Relaxed crystal structures

K3Bi (P63/m), relaxed in r2SCAN+rVV10:
{"group": "P6_3/m", "cell": {"a": 9.117, "c": 5.787}, "sites": [["Bi", "2c", "1/3", "2/3", 0.25], ["K", "6h", 0.4114, 0.093, 0.25]]}

BI3 (P63/m), relaxed in r2SCAN+rVV10:
{"group": "P6_3/m", "cell": {"a": 7.001, "c": 7.225}, "sites": [["B", "2c", "1/3", "2/3", 0.25], ["I", "6h", 0.3155, 0.9603, 0.25]]}

LaI3 (P63/m), relaxed in r2SCAN+rVV10:
{"group": "P6_3/m", "cell": {"a": 8.827, "c": 4.691}, "sites": [["La", "2c", "1/3", "2/3", 0.25], ["I", "6h", 0.3857, 0.0881, 0.25]]}
